Relaxed structures: Fddd Sc2Se3(001) on C2/c Y2SiO5(20-1)

3 cells of Sc2Se3(001) on 2 of Y2SiO5(20-1), with [110] along [010]; the film is strained by +0.9% and −5.0% in the plane and +1.4% along its normal. The learned potential PET-MAD placed the film on the substrate, for up to three pairs of terminations. DFT then relaxed up to 6 Å on each side of the interface, with the rest of the substrate held and the rest of the film rigid, and the same atoms of each slab alone.

The interface (120 O, 48 Sc, 72 Se, 24 Si and 48 Y atoms), relaxed in r2SCAN+rVV10:
312
Lattice="6.704 0 0 0 17.875 0 0 0 57.6" pbc="T T F"
O 3.131 0.918 7.014
O 6.483 9.856 7.014
O 0.349 5.807 7.566
O 3.701 14.744 7.566
O 3.585 3.387 8.048
Y 4.958 5.235 7.953
O 4.934 7.508 7.971
O 0.233 12.325 8.048
Y 1.606 14.172 7.953
O 1.582 16.445 7.971
Y 0.362 7.988 8.142
Y 3.714 16.925 8.142
Si 2.755 1.951 8.166
Si 6.107 10.889 8.166
O 2.525 8.719 8.389
O 5.877 17.656 8.389
O 1.224 2.347 8.639
O 4.576 11.284 8.639
Y 5.622 1.935 9.033
O 3.182 6.132 8.985
Si 3.66 7.705 8.962
Y 2.27 10.873 9.033
O 6.534 15.07 8.985
Si 0.308 16.643 8.962
Y 1.448 4.76 9.121
Y 4.8 13.697 9.121
O 3.427 1.187 9.497
O 5.942 4.146 9.502
O 0.075 10.125 9.497
O 2.59 13.084 9.502
O 0.807 6.858 10.118
O 4.159 15.795 10.118
O 4.192 8.215 10.405
O 0.84 17.152 10.405
O 6.092 1.834 11.067
O 2.74 10.772 11.067
Y 1.714 1.258 11.211
Y 5.066 10.195 11.211
O 1.453 3.858 11.392
O 4.805 12.796 11.392
Y 5.89 4.036 11.738
Si 0.591 7.222 11.672
Y 2.538 12.974 11.738
Si 3.943 16.159 11.672
O 3.839 4.965 11.839
O 0.487 13.903 11.839
O 6.633 8.68 11.948
O 3.281 17.618 11.948
O 3.361 2.421 12.295
O 6.266 6.15 12.325
O 0.009 11.358 12.295
O 2.914 15.087 12.325
Si 2.741 3.924 12.428
Y 4.201 7.116 12.413
Si 6.093 12.862 12.428
Y 0.849 16.053 12.413
O 1.938 7.293 12.623
O 5.29 16.231 12.623
Y 5.062 0.92 12.815
Y 1.71 9.857 12.815
O 0.649 0.375 13.024
O 4.001 9.313 13.024
O 5.722 2.968 13.688
O 2.37 11.906 13.688
O 2.37 4.363 13.936
O 5.722 13.301 13.936
O 4.001 6.956 14.601
O 0.649 15.894 14.601
Y 1.71 6.412 14.809
Y 5.062 15.349 14.809
O 5.29 0.038 15.001
O 1.938 8.976 15.001
Y 0.849 0.216 15.211
Si 6.093 3.407 15.196
Y 4.201 9.153 15.211
Si 2.741 12.345 15.196
O 2.914 1.182 15.299
O 0.009 4.911 15.329
O 6.266 10.119 15.299
O 3.361 13.848 15.329
O 6.695 7.564 15.834
O 3.344 16.502 15.834
O 0.438 2.356 15.864
O 3.79 11.293 15.864
Si 3.963 0.131 15.967
Y 2.503 3.322 15.953
Si 0.611 9.068 15.967
Y 5.855 12.259 15.953
O 4.766 3.5 16.163
O 1.414 12.437 16.163
Y 4.994 6.064 16.355
Y 1.642 15.001 16.355
O 2.703 5.519 16.563
O 6.055 14.457 16.563
O 4.334 8.112 17.228
O 0.982 17.049 17.228
O 4.334 0.57 17.475
O 0.982 9.507 17.475
O 2.703 3.162 18.14
O 6.055 12.1 18.14
Y 4.994 2.618 18.348
Y 1.642 11.555 18.348
O 4.766 5.182 18.54
O 1.414 14.119 18.54
Si 3.963 8.551 18.735
Si 0.611 17.488 18.735
Y 2.503 5.36 18.75
O 0.438 6.325 18.838
Y 5.855 14.297 18.75
O 3.79 15.263 18.838
O 6.695 1.117 18.869
O 3.344 10.054 18.869
O 0.009 3.771 19.373
O 2.914 7.5 19.404
O 3.361 12.708 19.373
O 6.266 16.437 19.404
Si 6.093 5.274 19.507
Y 0.849 8.466 19.492
Si 2.741 14.212 19.507
Y 4.201 17.403 19.492
O 5.29 8.643 19.702
O 1.938 17.581 19.702
Y 1.71 2.27 19.894
Y 5.062 11.207 19.894
O 4.001 1.725 20.102
O 0.649 10.663 20.102
O 2.37 4.318 20.767
O 5.722 13.255 20.767
O 5.722 5.713 21.014
O 2.37 14.651 21.014
O 0.649 8.306 21.679
O 4.001 17.244 21.679
Y 5.062 7.761 21.887
Y 1.71 16.699 21.887
O 1.938 1.388 22.079
O 5.29 10.326 22.079
Y 4.216 1.582 22.269
Si 2.784 4.756 22.277
Y 0.866 10.466 22.307
O 2.87 11.549 22.337
Si 6.031 13.636 22.293
O 6.305 2.509 22.428
O 3.359 6.276 22.372
O 0.028 15.116 22.45
O 3.224 8.99 22.64
O 3.902 3.735 22.862
Si 3.904 10.444 22.93
Y 5.952 4.647 23.013
O 0.357 12.585 22.991
O 0.017 17.835 22.976
Si 0.647 1.464 23.113
Y 2.373 13.669 23.086
O 4.647 13.704 23.153
O 1.514 4.793 23.339
Y 5.004 16.332 23.335
Y 1.749 7.449 23.491
O 6.13 6.833 23.654
O 2.687 15.871 23.68
O 4.122 0.483 24.194
O 1.132 9.44 24.457
O 4.266 10.767 24.453
O 0.949 1.879 24.651
O 3.552 7.663 25.183
O 4.911 15.232 25.249
O 6.089 4.479 25.295
O 2.434 13.67 25.309
Y 4.945 12.799 25.372
Y 1.546 3.993 25.596
Si 3.811 1.062 25.663
Y 5.748 6.716 25.739
O 3.285 2.621 25.784
O 6.663 11.405 25.829
O 1.382 6.373 25.906
Si 0.49 9.87 25.896
Y 2.7 15.774 25.862
O 0.412 16.444 26.138
O 5.986 8.854 26.261
O 2.728 0.102 26.388
O 5.239 1.239 26.399
O 3.801 5.437 26.446
Si 2.88 6.796 26.413
Y 3.906 9.752 26.395
Si 5.904 15.432 26.542
Y 0.608 0.756 26.653
O 3.679 11.86 26.758
Y 4.954 3.474 26.921
Y 1.616 12.461 26.936
O 6.455 13.941 26.856
O 1.651 9.99 27.084
O 0.503 2.957 27.396
O 4.706 15.924 27.549
O 3.133 7.783 27.665
Sc 2.267 8.956 29.076
Se 0.116 7.485 29.201
Se 4.589 10.496 29.203
Se 2.614 13.837 29.232
Se 2.638 4.672 29.275
Se 0.415 16.777 29.345
Se 4.883 1.825 29.376
Sc 0.537 3.164 29.443
Sc 4.812 15.341 29.428
Se 1.345 10.652 31.026
Sc 3.612 12.079 31.05
Se 3.541 7.652 31.143
Sc 5.806 9.093 31.079
Se 5.886 13.627 31.129
Se 5.964 4.714 31.18
Sc 1.418 6.199 31.152
Sc 1.403 15.177 31.206
Sc 5.946 0.301 31.265
Se 1.529 1.676 31.307
Sc 3.722 3.28 31.258
Se 3.681 16.744 31.278
Se 4.715 10.645 33.017
Se 2.549 4.757 33.148
Se 0.27 7.69 33.072
Sc 2.48 9.181 33.064
Se 2.548 13.634 33.054
Sc 4.767 15.106 33.137
Se 0.287 16.629 33.146
Se 4.829 1.75 33.165
Sc 0.348 3.263 33.184
Se 1.416 1.74 35.076
Sc 3.654 3.223 35.052
Se 5.887 4.706 35.079
Se 3.651 7.698 35.076
Sc 5.889 9.181 35.052
Se 1.418 10.664 35.079
Se 5.886 13.656 35.076
Sc 1.419 15.139 35.052
Se 3.653 16.622 35.079
Sc 2.536 0.247 36.987
Se 4.768 1.714 36.988
Sc 0.304 3.224 37.007
Se 2.545 4.729 36.99
Sc 4.771 6.205 36.987
Se 0.298 7.672 36.988
Sc 2.538 9.183 37.007
Se 4.78 10.687 36.99
Sc 0.302 12.163 36.987
Se 2.533 13.63 36.988
Sc 4.773 15.141 37.007
Se 0.311 16.646 36.99
Se 1.44 1.738 38.918
Sc 3.654 3.22 38.917
Se 5.863 4.707 38.92
Se 3.675 7.696 38.918
Sc 5.888 9.179 38.917
Se 1.394 10.665 38.92
Se 5.91 13.655 38.918
Sc 1.419 15.137 38.917
Se 3.628 16.624 38.92
Sc 2.535 0.242 40.9
Se 4.746 1.727 40.898
Se 2.557 4.715 40.9
Sc 4.77 6.2 40.9
Se 0.277 7.685 40.898
Se 4.792 10.673 40.9
Sc 0.3 12.158 40.9
Se 2.512 13.644 40.898
Se 0.323 16.631 40.9
Sc 5.89 0.244 42.81
Se 1.426 1.748 42.829
Sc 3.653 3.224 42.831
Se 5.884 4.693 42.83
Sc 1.421 6.202 42.81
Se 3.661 7.707 42.829
Sc 5.887 9.183 42.831
Se 1.414 10.651 42.83
Sc 3.655 12.161 42.81
Se 5.896 13.665 42.829
Sc 1.418 15.141 42.831
Se 3.649 16.609 42.83
Se 4.77 1.726 44.739
Se 2.533 4.717 44.742
Se 0.3 7.685 44.739
Se 4.767 10.675 44.742
Se 2.535 13.643 44.739
Se 0.298 16.634 44.742
Sc 2.535 0.242 44.765
Sc 4.77 6.2 44.765
Sc 0.3 12.159 44.765
Sc 5.885 0.244 46.639
Sc 1.416 6.203 46.639
Sc 3.65 12.161 46.639
Se 1.406 1.722 46.73
Se 5.899 4.723 46.727
Se 3.641 7.681 46.73
Se 1.43 10.681 46.727
Se 5.875 13.639 46.73
Se 3.664 16.639 46.727
Se 4.747 1.813 48.553
Se 2.559 4.632 48.551
Se 0.278 7.772 48.553
Se 4.793 10.59 48.551
Se 2.512 13.73 48.553
Se 0.324 16.549 48.551
Sc 2.535 0.244 48.714
Sc 0.301 3.222 48.699
Sc 4.77 6.203 48.714
Sc 2.535 9.18 48.699
Sc 0.3 12.161 48.714
Sc 4.77 15.139 48.699
Sc 5.885 0.24 50.223
Sc 1.415 6.199 50.223
Sc 3.65 12.157 50.223
Se 1.287 1.649 50.609
Se 6.014 4.795 50.609
Se 3.522 7.607 50.609
Se 1.545 10.753 50.609
Se 5.757 13.565 50.609
Se 3.779 16.712 50.609

The strained slab of Fddd Sc2Se3(001) alone (48 Sc and 72 Se atoms), relaxed in r2SCAN+rVV10:
120
Lattice="6.704 0 0 0 17.875 0 0 0 34.56" pbc="T T F"
Se 4.886 1.816 6.574
Se 2.388 4.631 6.575
Se 0.42 7.776 6.574
Se 4.626 10.591 6.574
Se 2.652 13.733 6.574
Se 0.155 16.549 6.574
Sc 0.285 3.225 6.939
Sc 2.522 9.184 6.939
Sc 4.755 15.142 6.939
Sc 5.873 0.247 8.491
Sc 3.637 3.225 8.47
Sc 1.404 6.205 8.492
Sc 5.873 9.183 8.47
Sc 3.639 12.163 8.491
Sc 1.403 15.141 8.47
Se 1.419 1.665 8.623
Se 5.858 4.785 8.625
Se 3.654 7.623 8.624
Se 1.389 10.743 8.624
Se 5.889 13.582 8.623
Se 3.623 16.701 8.625
Se 4.761 1.745 10.45
Se 2.527 13.662 10.45
Se 2.518 4.704 10.451
Se 0.292 7.703 10.45
Sc 2.522 9.184 10.55
Se 4.753 10.662 10.45
Sc 4.757 15.142 10.55
Se 0.283 16.621 10.45
Sc 0.287 3.225 10.55
Se 1.404 1.741 12.447
Sc 3.641 3.224 12.424
Se 5.875 4.707 12.45
Se 3.639 7.699 12.447
Sc 5.876 9.182 12.424
Se 1.405 10.665 12.45
Se 5.873 13.658 12.447
Sc 1.407 15.141 12.424
Se 3.64 16.624 12.45
Sc 2.524 0.248 14.359
Se 4.755 1.715 14.359
Sc 0.291 3.226 14.378
Se 2.533 4.73 14.361
Sc 4.759 6.206 14.359
Se 0.286 7.673 14.359
Sc 2.526 9.184 14.378
Se 4.768 10.688 14.361
Sc 0.289 12.165 14.359
Se 2.52 13.631 14.359
Sc 4.761 15.142 14.378
Se 0.298 16.647 14.361
Se 1.428 1.739 16.289
Sc 3.641 3.222 16.288
Se 5.851 4.708 16.291
Se 3.663 7.697 16.289
Sc 5.876 9.18 16.288
Se 1.381 10.667 16.291
Se 5.897 13.656 16.289
Sc 1.407 15.138 16.288
Se 3.616 16.625 16.291
Sc 2.523 0.243 18.271
Se 4.734 1.728 18.269
Se 2.545 4.716 18.271
Sc 4.757 6.201 18.271
Se 0.265 7.686 18.269
Se 4.779 10.674 18.271
Sc 0.288 12.159 18.271
Se 2.499 13.645 18.269
Se 0.31 16.632 18.271
Sc 5.877 0.245 20.181
Se 1.414 1.75 20.201
Sc 3.64 3.226 20.202
Se 5.871 4.694 20.201
Sc 1.408 6.204 20.181
Se 3.648 7.708 20.201
Sc 5.875 9.184 20.202
Se 1.402 10.652 20.201
Sc 3.643 12.162 20.181
Se 5.883 13.666 20.201
Sc 1.406 15.142 20.202
Se 3.636 16.61 20.201
Sc 2.522 0.243 22.137
Se 4.757 1.728 22.11
Se 2.52 4.718 22.114
Sc 4.757 6.202 22.137
Se 0.288 7.686 22.11
Se 4.755 10.676 22.114
Sc 0.288 12.16 22.137
Se 2.523 13.644 22.11
Se 0.286 16.635 22.114
Sc 5.872 0.245 24.01
Sc 1.403 6.204 24.01
Sc 3.638 12.162 24.01
Se 1.394 1.724 24.101
Se 5.887 4.724 24.098
Se 3.628 7.682 24.101
Se 1.417 10.682 24.098
Se 5.863 13.64 24.101
Se 3.652 16.641 24.098
Se 4.734 1.814 25.924
Se 2.546 4.633 25.922
Se 0.265 7.773 25.924
Se 4.781 10.592 25.922
Se 2.5 13.731 25.924
Se 0.311 16.55 25.922
Sc 2.523 0.245 26.085
Sc 0.288 3.223 26.07
Sc 4.757 6.204 26.085
Sc 2.523 9.182 26.07
Sc 0.288 12.162 26.085
Sc 4.757 15.14 26.07
Sc 5.872 0.242 27.594
Sc 1.403 6.2 27.594
Sc 3.637 12.158 27.594
Se 1.275 1.65 27.98
Se 6.002 4.796 27.98
Se 3.51 7.608 27.98
Se 1.532 10.755 27.98
Se 5.744 13.566 27.98
Se 3.767 16.713 27.98
